Relaxed structures from a DFT study of amorphous Cu80P20; melt-quenched

They can include metastable forms, forms that only their symmetry keeps from distorting, and reference structures, such as a clean host or a free molecule. Many lattices were held, and may come from another functional. Learned potentials proposed many of the starting structures, and made any amorphous part.

A cell of the glass (112 Cu and 28 P atoms), relaxed in PBEsol with its volume free:
140
Lattice="11.9384 0 0 0 11.9384 0 0 0 11.9384" pbc="T T T"
Cu 2.604 5.375 0.025
P 7.969 5.719 0.113
Cu 3.32 8.834 0.213
Cu 7.025 0.358 0.333
Cu 10.635 1.052 0.26
Cu 0.12 3.301 0.397
Cu 9.998 4.835 0.497
P 4.305 6.794 0.5
Cu 3.971 1.489 0.66
Cu 5.741 8.673 0.675
Cu 4.572 10.973 0.726
Cu 0.296 5.862 0.88
Cu 2.03 10.675 0.928
P 2.398 3.154 0.954
P 7.523 10.024 1.013
Cu 5.934 5.318 1.087
Cu 1.285 1.131 1.162
Cu 6.098 2.802 1.197
Cu 0.373 8.48 1.497
P 9.886 2.871 1.65
Cu 9.712 9.131 1.577
Cu 11.59 10.986 1.702
Cu 2.451 7.085 1.923
Cu 9.23 11.504 1.866
Cu 10.227 6.768 2.124
Cu 7.524 6.92 2.082
Cu 4.2 4.085 2.179
Cu 7.978 1.724 2.264
Cu 7.907 4.233 2.277
Cu 5.595 0.692 2.353
Cu 3.176 0.096 2.549
Cu 3.624 9.527 2.506
Cu 1.743 4.712 2.56
Cu 11.08 1.289 2.71
Cu 11.175 4.538 2.739
Cu 4.948 7.402 2.722
Cu 6.12 9.8 2.81
P 0.473 6.641 3.111
Cu 1.409 10.208 3.23
P 7.362 11.643 3.29
Cu 2.679 2.598 3.391
Cu 6.125 5.422 3.641
P 8.917 7.88 3.574
Cu 11.113 8.75 3.64
Cu 1.196 0.708 3.876
Cu 3.673 5.632 3.935
Cu 9.567 3.155 4.021
Cu 8.912 5.603 4.044
Cu 9.16 0.668 4.154
P 4.32 1.207 4.173
P 0.484 3.084 4.187
Cu 2.576 8.093 4.248
Cu 8.914 10.065 4.168
Cu 11.18 11.156 4.221
Cu 4.912 3.422 4.516
Cu 6.79 7.871 4.461
P 4.713 9.066 4.502
Cu 6.633 1.509 4.658
P 7.386 3.793 4.724
Cu 3.324 10.983 4.778
Cu 11.268 4.83 5.196
Cu 6.306 10.516 5.197
Cu 11.117 1.497 5.285
Cu 2.279 4.134 5.309
P 0.74 9.587 5.252
Cu 0.332 7.235 5.39
Cu 4.776 7.118 5.72
Cu 2.641 1.623 5.808
P 2.583 6.332 5.806
Cu 8.836 7.373 5.784
Cu 8.586 2.122 6.092
Cu 6.826 5.677 6.059
Cu 10.596 9.189 6.121
Cu 4.838 0.342 6.328
Cu 9.061 4.621 6.338
Cu 9.715 11.651 6.28
Cu 0.902 11.81 6.254
Cu 4.441 4.79 6.546
Cu 8.195 9.77 6.541
P 7.334 0.13 6.581
Cu 0.598 2.978 6.576
Cu 2.131 8.505 6.733
P 10.628 6.387 6.843
Cu 6.734 8.014 7.016
P 2.915 10.928 7.03
Cu 0.845 5.498 7.144
P 4.251 2.534 7.248
P 10.099 2.927 7.665
Cu 6.079 10.478 7.834
P 11.222 10.936 7.753
Cu 3.216 6.56 7.937
Cu 11.538 1.239 7.963
Cu 2.578 3.994 8.022
Cu 9.336 8.027 8.011
Cu 6.206 1.382 8.137
P 7.609 5.106 8.218
Cu 8.839 0.952 8.321
Cu 2.071 1.691 8.326
Cu 5.632 6.226 8.314
Cu 5.771 3.757 8.467
P 5.291 8.415 8.716
Cu 3.288 9.429 8.673
Cu 9.114 10.475 8.678
Cu 4.083 11.831 8.734
Cu 9.873 4.892 8.841
Cu 1.333 11.371 8.772
Cu 0.238 3.615 8.902
P 1.483 7.939 8.981
Cu 11.323 6.802 9.055
Cu 11.56 9.257 9.134
Cu 8.102 3.076 9.226
Cu 4.108 2.254 9.62
Cu 1.575 5.653 9.642
Cu 7.329 9.067 9.588
Cu 4.039 5.006 9.74
Cu 8.215 6.607 9.815
Cu 7.037 11.657 9.784
Cu 10.646 11.915 9.941
Cu 3.447 7.375 10.236
P 9.56 8.666 10.162
Cu 0.523 1.602 10.361
Cu 10.341 2.919 10.44
Cu 5.058 9.922 10.435
Cu 2.145 3.377 10.536
Cu 6.526 4.682 10.593
Cu 1.696 9.737 10.556
P 8.663 1.201 10.675
Cu 6.298 2.18 10.658
P 11.511 5.101 10.679
Cu 5.88 7.157 10.669
Cu 2.652 0.318 10.764
P 4.985 0.296 10.806
Cu 1.196 7.519 11.336
Cu 8.871 10.758 11.279
P 0.533 11.533 11.389
Cu 10.562 7.209 11.606
Cu 11.192 9.642 11.579
Cu 4.441 3.695 11.658
Cu 8.224 3.152 11.918
Cu 8.099 8.048 11.855

A cell of the glass (112 Cu and 28 P atoms), relaxed in PBEsol with its volume free:
140
Lattice="11.9661 0 0 0 11.9661 0 0 0 11.9661" pbc="T T T"
Cu 3.992 9.047 0.089
Cu 0.295 2.024 0.314
Cu 2.406 5.24 0.288
Cu 7.496 5.668 0.252
Cu 1.569 7.749 0.251
P 10.443 9.816 0.543
Cu 5.062 3.003 0.61
Cu 2.571 2.826 0.664
P 3.691 7.032 0.939
Cu 6.345 9.523 0.877
Cu 7.562 2.976 0.973
Cu 11.85 5.91 0.99
Cu 6.188 0.722 1.101
P 8.479 0.799 1.198
Cu 10.081 2.308 1.324
Cu 2.011 0.462 1.409
Cu 9.44 7.537 1.407
Cu 4.368 11.078 1.422
Cu 9.418 4.676 1.576
Cu 5.865 7.16 1.61
Cu 2.051 9.915 1.656
Cu 11.83 11.118 1.672
P 6.085 4.635 1.862
Cu 11.943 8.468 1.996
P 1.431 4.792 2.336
Cu 3.985 1.594 2.396
Cu 3.761 4.204 2.417
P 11.868 1.347 2.461
P 7.576 8.53 2.531
Cu 7.645 11.063 2.471
Cu 3.892 8.591 2.646
Cu 1.992 6.969 2.717
Cu 9.779 9.653 2.731
Cu 11.467 3.818 2.771
Cu 7.727 6.15 2.845
Cu 9.876 0.188 2.942
Cu 1.764 2.565 3.029
P 5.485 0.15 3.24
Cu 7.522 3.764 3.388
Cu 11.65 6.286 3.469
Cu 3.285 11.004 3.546
Cu 5.707 9.927 3.552
Cu 9.653 2.562 3.696
P 9.646 5.123 3.814
Cu 0.908 11.604 3.771
Cu 5.506 5.275 4.014
Cu 9.404 7.465 4.006
Cu 1.628 9.145 3.951
P 3.882 6.857 4.263
P 11.427 8.489 4.285
Cu 5.693 2.157 4.418
Cu 6.237 7.656 4.389
P 3.572 3.014 4.459
Cu 7.988 9.568 4.54
Cu 2.307 5.066 4.554
Cu 11.949 2.037 4.695
Cu 7.217 0.038 4.788
Cu 10.739 10.766 4.778
Cu 2.471 1.089 4.932
P 7.916 2.199 5.037
Cu 3.897 9.004 5.148
Cu 1.084 7.088 5.422
Cu 10.581 3.925 5.485
Cu 4.604 11.683 5.457
Cu 9.841 0.98 5.662
Cu 6.799 4.061 5.749
Cu 8.527 5.825 5.716
Cu 2.207 10.669 5.775
Cu 4.308 4.458 6.096
Cu 9.825 8.811 6.08
Cu 0.376 0.233 6.16
P 8.715 10.927 6.197
P 0.449 4.962 6.284
Cu 0.205 9.369 6.285
Cu 1.89 3.137 6.402
Cu 4.302 2.081 6.546
Cu 3.422 6.681 6.477
Cu 5.963 6.175 6.588
Cu 7.605 8.073 6.642
Cu 6.51 10.536 6.69
P 5.408 8.41 6.756
Cu 6.693 1.479 6.937
Cu 8.686 3.053 7.01
Cu 11.31 2.341 7.295
Cu 2.58 0.561 7.35
Cu 2.055 8.423 7.379
Cu 10.612 11.087 7.384
P 9.532 7.07 7.518
Cu 3.842 10.081 7.503
P 4.946 0.105 7.648
Cu 10.384 4.857 7.748
Cu 0.044 6.792 7.745
Cu 5.989 3.804 7.952
Cu 7.857 5.439 8.022
P 3.526 3.705 8.173
Cu 8.463 10.173 8.345
Cu 1.301 10.478 8.265
P 0.544 0.648 8.408
Cu 1.09 4.435 8.48
Cu 10.738 8.866 8.493
Cu 4.273 7.758 8.553
P 2.272 6.537 8.66
Cu 5.935 9.503 8.849
P 9.748 2.993 8.987
Cu 4.816 1.937 9.12
Cu 6.725 11.886 9.072
Cu 9.335 0.426 9.206
Cu 7.576 2.243 9.153
Cu 4.662 5.469 9.16
Cu 8.018 7.84 9.225
Cu 2.107 2.187 9.264
Cu 3.497 11.786 9.469
Cu 10.302 6.586 9.603
Cu 0.846 8.279 9.647
Cu 11.346 11 9.677
Cu 3.012 9.413 9.817
Cu 11.453 1.91 9.981
P 6.756 5.927 9.98
Cu 8.715 4.564 10.26
Cu 0.693 5.959 10.498
Cu 9.474 9.737 10.51
Cu 3.66 3.656 10.579
Cu 6.295 3.785 10.553
Cu 3.27 7.008 10.638
Cu 1.244 0.318 10.736
P 7.223 9.599 10.665
Cu 5.75 7.794 10.787
P 6.182 1.541 10.933
P 1.184 3.7 10.855
Cu 5.361 10.965 11.047
Cu 9.127 2.131 11.083
Cu 7.934 11.747 11.209
Cu 10.903 3.989 11.529
Cu 11.174 7.91 11.479
Cu 0.662 9.972 11.521
Cu 3.916 1.067 11.591
P 2.858 10.952 11.572
Cu 10.469 0.113 11.707
P 9.816 6.034 11.721
Cu 4.973 5.463 11.814

A cell of the glass (112 Cu and 28 P atoms), relaxed in PBEsol with its volume free:
140
Lattice="11.9539 0 0 0 11.9539 0 0 0 11.9539" pbc="T T T"
Cu 6.117 2.375 0.043
Cu 3.271 8.151 0.178
Cu 3.694 3.841 0.269
Cu 2.906 0.512 0.39
Cu 7.844 6.292 0.351
Cu 7.818 9.883 0.393
P 2.299 10.176 0.385
Cu 5.349 11.828 0.587
P 9.841 3.686 0.824
P 0.068 7.649 0.838
Cu 5.394 9.26 0.754
P 9.781 11.018 0.759
Cu 5.424 6.81 0.923
Cu 9.705 8.069 0.927
Cu 11.864 10.041 0.865
Cu 10.363 1.393 1.166
Cu 10.98 5.67 1.379
Cu 0.685 0.366 1.53
P 1.45 4.79 1.614
Cu 1.875 2.572 1.732
Cu 8.072 2.568 1.715
Cu 3.149 6.274 1.739
Cu 6.035 4.222 1.756
Cu 4.291 2.011 1.867
Cu 7.187 8.123 2.11
Cu 1.784 8.607 2.146
P 6.398 1.16 2.151
Cu 3.686 10.621 2.182
Cu 8.465 0.192 2.362
Cu 11.477 3.348 2.417
Cu 6.534 10.599 2.366
P 7.485 5.919 2.564
Cu 4.258 8.239 2.698
Cu 8.98 9.745 2.651
P 2.549 0.579 2.872
Cu 3.789 4.224 2.899
Cu 11.286 8.745 2.914
Cu 10.839 11.428 2.858
Cu 9.282 4.437 2.951
Cu 0.612 6.491 3.129
Cu 9.638 6.866 3.162
Cu 5.346 6.171 3.351
Cu 1.182 10.644 3.535
Cu 9.813 1.885 3.599
Cu 0.474 1.526 3.829
Cu 1.285 4.139 3.808
Cu 5.526 2.468 3.946
P 5.036 9.98 3.965
Cu 6.703 0.281 4.186
Cu 7.065 4.435 4.214
Cu 3.018 6.583 4.242
Cu 3.013 2.276 4.254
P 1.4 8.363 4.423
Cu 7.188 9.562 4.515
Cu 4.166 0.101 4.569
P 9.22 8.59 4.591
Cu 11.059 5.072 4.663
Cu 7.451 6.967 4.714
Cu 9.148 11.414 4.65
P 9.232 3.652 5.071
P 11.492 11.558 5.083
P 3.121 4.388 5.163
Cu 11.306 7.679 5.165
Cu 5.063 8.033 5.178
Cu 3.072 9.805 5.182
Cu 1.818 0.193 5.583
Cu 8.328 1.662 5.718
Cu 5.134 5.644 5.742
Cu 10.853 1.844 5.827
Cu 1.302 2.885 5.905
P 6.057 3.481 5.988
Cu 1.305 5.461 6.014
P 7.365 11.535 6.15
Cu 10.334 9.794 6.223
Cu 5.612 1.26 6.286
Cu 0.876 9.771 6.366
Cu 5.411 10.303 6.357
Cu 2.349 7.633 6.505
Cu 7.965 4.994 6.638
Cu 9.203 7.273 6.583
P 11.26 6.169 6.854
P 3.668 0.069 6.966
Cu 3.914 3.307 6.994
Cu 10.309 4.121 7.047
Cu 7.787 9.479 6.969
Cu 6.821 7.103 7.14
Cu 9.383 11.844 7.183
Cu 11.886 0.087 7.263
P 4.592 7.397 7.366
Cu 7.354 2.756 7.68
Cu 3.524 9.392 7.698
P 0.056 2.575 7.755
Cu 2.167 1.516 7.873
Cu 3.295 5.666 7.936
Cu 5.762 4.859 7.968
Cu 11.199 8.267 7.972
Cu 7.106 0.356 8.214
Cu 1.841 3.848 8.249
Cu 9.859 1.986 8.262
Cu 0.9 6.292 8.437
Cu 1.98 11.15 8.436
P 9.594 10.003 8.528
Cu 4.66 1.586 8.615
P 1.438 8.816 8.569
Cu 5.886 8.891 8.646
Cu 4.814 11.133 8.721
Cu 10.096 6.209 8.829
Cu 8.343 8.114 8.851
Cu 8.932 4.054 9.11
Cu 11.716 10.412 9.174
Cu 0.075 1.031 9.445
Cu 11.568 4.205 9.371
Cu 4.108 3.789 9.591
Cu 7.474 5.957 9.639
Cu 5.058 6.7 9.552
P 6.616 3.701 9.691
Cu 9.631 0.039 9.772
Cu 7.643 10.412 9.827
Cu 7.978 1.885 9.904
Cu 2.584 7.308 9.857
Cu 3.206 9.744 10.201
Cu 6.117 0.43 10.366
Cu 2.016 4.938 10.358
Cu 2.099 2.444 10.58
P 5.514 10.138 10.675
Cu 10.22 2.425 10.778
Cu 0.098 6.368 10.84
P 9.189 7.301 10.764
Cu 0.782 8.777 10.843
P 4.23 1.687 10.94
Cu 6.774 8.097 10.918
Cu 9.989 9.592 10.858
Cu 1.12 11.417 10.925
Cu 9.965 5.158 11.056
Cu 5.769 5.009 11.317
P 3.75 6.052 11.354
Cu 7.946 3.877 11.545
P 0.276 1.539 11.622
Cu 8.19 0.483 11.823
Cu 0.254 3.901 11.821
